Relaxed point defects in V12Al3C8 (P63/mcm)

Each is one defect in a periodic cell, named by the atoms that it adds and removes. Nearby atoms may have rearranged, and its site needn't be the most stable one. Unless it was free, the lattice is the bulk crystal's, which may come from another functional.

One Al vacancy (Al17C48V72), relaxed in r2SCAN:
137
Lattice="-7.552 -4.3601 0 7.552 -4.3601 0 0 0 22.5972" pbc="T T T"
C -0.001 -5.813 0.004
C 5.032 -5.812 0.007
C -5.035 -2.907 0.007
C -0.001 -2.907 0.004
C 5.032 -2.908 0.007
C 2.517 -1.453 0.007
V -0.894 -7.171 1.237
V -3.412 -5.907 1.242
V 1.623 -5.909 1.24
V -5.764 -4.36 1.245
V -0.729 -4.36 1.239
V 4.301 -4.36 1.246
V -3.412 -2.813 1.242
V 1.623 -2.812 1.24
V -0.894 -1.549 1.237
C 0.837 -7.267 2.42
C -1.679 -5.813 2.413
C 3.351 -5.823 2.429
C -4.193 -4.36 2.422
C 0.844 -4.36 2.412
C 5.883 -4.36 2.421
C -1.679 -2.908 2.413
C 3.351 -2.898 2.429
C 0.837 -1.453 2.42
V 7.542 -4.36 3.437
V -2.512 -7.264 3.537
V 0 -5.812 3.53
V -2.517 -4.36 3.452
V 2.517 -4.36 3.454
V -5.031 -2.905 3.532
V 0 -2.908 3.53
V -2.512 -1.456 3.537
V 2.521 -1.455 3.532
Al -0.744 -7.323 5.649
Al -3.389 -5.773 5.649
Al 1.701 -5.833 5.649
Al -0.871 -4.36 5.649
Al 4.181 -4.36 5.649
Al -3.389 -2.947 5.649
Al 1.701 -2.887 5.649
Al -0.744 -1.397 5.649
V -2.512 -7.264 7.762
V 0 -5.812 7.769
V -2.517 -4.36 7.846
V 2.517 -4.36 7.844
V -5.031 -2.905 7.766
V 0 -2.908 7.769
V -2.512 -1.456 7.762
V 2.521 -1.455 7.766
V 7.542 -4.36 7.862
C 0.837 -7.267 8.879
C -1.679 -5.813 8.885
C 3.351 -5.823 8.87
C -4.193 -4.36 8.877
C 0.844 -4.36 8.886
C 5.883 -4.36 8.878
C -1.679 -2.908 8.885
C 3.351 -2.898 8.87
C 0.837 -1.453 8.879
V -0.894 -7.171 10.061
V -3.412 -5.907 10.056
V 1.623 -5.909 10.058
V -5.764 -4.36 10.054
V -0.729 -4.36 10.059
V 4.301 -4.36 10.053
V -3.412 -2.813 10.056
V 1.623 -2.812 10.058
V -0.894 -1.549 10.061
C -0.001 -5.813 11.294
C 5.032 -5.812 11.292
C -5.035 -2.907 11.292
C -0.001 -2.907 11.294
C 5.032 -2.908 11.292
C 2.517 -1.453 11.292
V 0.893 -7.171 12.527
V -1.624 -5.909 12.527
V 3.411 -5.909 12.527
V -4.307 -4.36 12.527
V 0.728 -4.36 12.528
V 5.761 -4.36 12.527
V -1.624 -2.811 12.527
V 3.411 -2.811 12.527
V 0.893 -1.549 12.527
C -0.84 -7.268 13.702
C -3.357 -5.812 13.702
C 1.678 -5.813 13.702
C -5.876 -4.36 13.702
C -0.841 -4.36 13.702
C 4.193 -4.36 13.702
C -3.357 -2.908 13.702
C 1.678 -2.907 13.702
C -0.84 -1.452 13.702
V -2.518 -4.36 14.742
V 2.516 -4.36 14.743
V -0.001 0 14.742
V 2.516 -7.267 14.823
V -0.001 -5.814 14.824
V -0.001 -2.907 14.824
V 5.033 -2.907 14.823
V -2.518 -1.453 14.823
V 2.516 -1.454 14.823
Al 0.826 -7.288 16.948
Al -1.692 -5.792 16.948
Al 3.343 -5.792 16.948
Al -4.172 -4.36 16.948
Al 0.862 -4.36 16.948
Al 5.897 -4.36 16.948
Al -1.692 -2.928 16.948
Al 3.343 -2.928 16.948
Al 0.826 -1.432 16.948
V 2.516 -7.267 19.073
V -0.001 -5.814 19.072
V -0.001 -2.907 19.072
V 5.033 -2.907 19.073
V -2.518 -1.453 19.073
V 2.516 -1.454 19.073
V -2.518 -4.36 19.154
V 2.516 -4.36 19.153
V -0.001 0 19.154
C -0.84 -7.268 20.194
C -3.357 -5.812 20.194
C 1.678 -5.813 20.193
C -5.876 -4.36 20.194
C -0.841 -4.36 20.193
C 4.193 -4.36 20.194
C -3.357 -2.908 20.194
C 1.678 -2.907 20.193
C -0.84 -1.452 20.194
V 0.893 -7.171 21.369
V -1.624 -5.909 21.369
V 3.411 -5.909 21.369
V -4.307 -4.36 21.368
V 0.728 -4.36 21.368
V 5.761 -4.36 21.369
V -1.624 -2.811 21.369
V 3.411 -2.811 21.369
V 0.893 -1.549 21.369
